Relaxed surfaces of RhSi (P213)

Miller indices refer to the conventional cell with roughly a = 4.7 Å. A slab's termination, or an adsorbate's site, needn't be the most stable one. Unless it was free, the lattice is the bulk crystal's, which may come from another functional.

A (100) slab (12 Rh and 12 Si atoms), relaxed in PBEsol:
24
Lattice="4.6725 0 0 0 4.6725 0 0 0 26.9325" pbc="T T F"
Si 1.818 1.937 7.327
Rh 4.214 2.718 7.302
Si 4.246 0.388 7.97
Rh 1.885 4.257 8.103
Si 0.427 2.773 9.532
Rh 2.77 1.886 9.56
Rh 0.44 0.461 10.409
Si 2.767 4.245 10.383
Si 1.904 1.909 11.88
Rh 4.229 2.795 11.86
Si 4.241 0.439 12.722
Rh 1.885 4.225 12.744
Rh 2.788 1.889 14.189
Si 0.432 2.775 14.21
Rh 0.443 0.458 15.073
Si 2.769 4.245 15.053
Si 1.905 1.909 16.55
Rh 4.232 2.797 16.524
Si 4.245 0.437 17.401
Rh 1.902 4.222 17.372
Rh 2.788 1.921 18.83
Si 0.427 2.725 18.962
Rh 0.458 0.382 19.631
Si 2.854 4.273 19.605

A (110) slab (16 Rh and 16 Si atoms), relaxed in PBEsol:
32
Lattice="4.6725 0 0 0 6.6078 0 0 0 27.1217" pbc="T T F"
Si 1.852 0.11 7.298
Rh 4.176 0.687 7.848
Si 2.839 2.716 7.84
Rh 0.555 3.216 8.515
Rh 2.799 4.954 8.702
Si 0.414 5.491 9.242
Rh 1.873 0.937 9.539
Si 4.242 1.635 10.042
Si 1.913 3.329 10.454
Rh 4.188 3.976 11.076
Si 2.775 5.984 11.088
Rh 0.457 0.006 11.765
Rh 2.794 1.664 12.111
Si 0.419 2.257 12.728
Rh 1.854 4.298 12.711
Si 4.229 4.952 13.332
Si 1.893 0.004 13.79
Rh 4.19 0.658 14.411
Si 2.755 2.699 14.393
Rh 0.458 3.292 15.011
Rh 2.793 4.95 15.357
Rh 1.851 0.98 16.045
Si 0.439 5.58 16.034
Si 4.249 1.627 16.668
Si 1.906 3.32 17.08
Rh 4.209 4.019 17.583
Si 2.75 6.073 17.88
Rh 0.463 0.002 18.419
Rh 2.892 1.74 18.607
Si 0.503 2.24 19.281
Rh 1.84 4.269 19.274
Si 4.188 4.845 19.824

A (210) slab (20 Rh and 20 Si atoms), relaxed in PBEsol:
40
Lattice="4.6725 0 0 0 10.4479 0 0 0 25.1731" pbc="T T F"
Si 2.831 1.47 7.459
Si 1.835 5.487 7.995
Rh 0.459 1.848 8.062
Rh 1.952 9.913 8.315
Rh 4.164 5.913 8.716
Rh 2.793 3.409 8.846
Si 4.3 10.21 8.892
Si 2.784 7.836 9.179
Si 0.407 3.735 9.524
Si 1.893 1.28 9.933
Rh 0.52 8.17 10.083
Rh 1.863 5.638 10.38
Rh 4.185 1.656 10.743
Rh 2.791 9.617 10.946
Si 4.233 6.1 11.077
Si 2.772 3.608 11.347
Si 0.415 9.972 11.72
Si 1.893 7.513 12.004
Rh 0.455 3.98 12.123
Rh 1.845 1.475 12.386
Rh 4.181 7.928 12.787
Rh 2.791 5.423 13.05
Si 4.229 1.89 13.169
Si 2.751 9.879 13.453
Si 0.436 5.796 13.826
Si 1.897 3.303 14.096
Rh 0.455 10.234 14.227
Rh 1.849 7.747 14.431
Rh 4.2 3.765 14.794
Rh 2.856 1.233 15.09
Si 4.229 8.123 15.24
Si 2.743 5.669 15.649
Si 0.448 1.567 15.995
Rh 0.457 5.994 16.327
Si 1.964 9.641 16.281
Rh 1.827 3.49 16.457
Rh 4.288 9.938 16.858
Rh 2.795 7.555 17.111
Si 4.171 3.916 17.178
Si 0.495 7.933 17.714

A (201) slab (20 Rh and 20 Si atoms), relaxed in PBEsol:
40
Lattice="4.6725 0 0 0 10.4479 0 0 0 23.358" pbc="T T F"
Si 2.859 3.667 7.235
Rh 1.829 8.818 7.296
Si 1.799 0.805 7.509
Rh 2.849 6.072 7.501
Si 4.204 9.553 7.522
Rh 0.545 4.335 7.684
Si 0.5 6.772 7.706
Rh 4.159 1.6 7.796
Si 2.776 7.778 9.227
Rh 1.85 2.463 9.308
Si 1.929 5.052 9.504
Rh 2.789 10.23 9.546
Si 4.221 3.313 9.617
Rh 0.464 8.564 9.724
Si 0.393 0.56 9.914
Rh 4.246 5.841 9.928
Rh 1.894 6.696 11.333
Si 2.75 1.516 11.377
Rh 2.755 3.977 11.581
Si 1.914 9.213 11.634
Si 4.25 7.504 11.724
Rh 0.419 2.292 11.777
Si 0.413 4.753 11.981
Rh 4.23 10.02 12.025
Rh 1.91 0.427 13.43
Si 2.73 5.708 13.444
Rh 2.8 8.152 13.634
Si 1.885 2.956 13.74
Rh 0.452 6.487 13.812
Si 4.265 1.217 13.854
Rh 4.186 3.806 14.05
Si 0.44 8.939 14.131
Rh 1.823 4.669 15.562
Rh 2.881 1.934 15.674
Si 2.836 9.944 15.652
Si 4.136 5.463 15.849
Si 1.868 7.164 15.836
Rh 0.513 0.197 15.857
Si 0.522 2.602 16.123
Rh 4.165 7.899 16.062
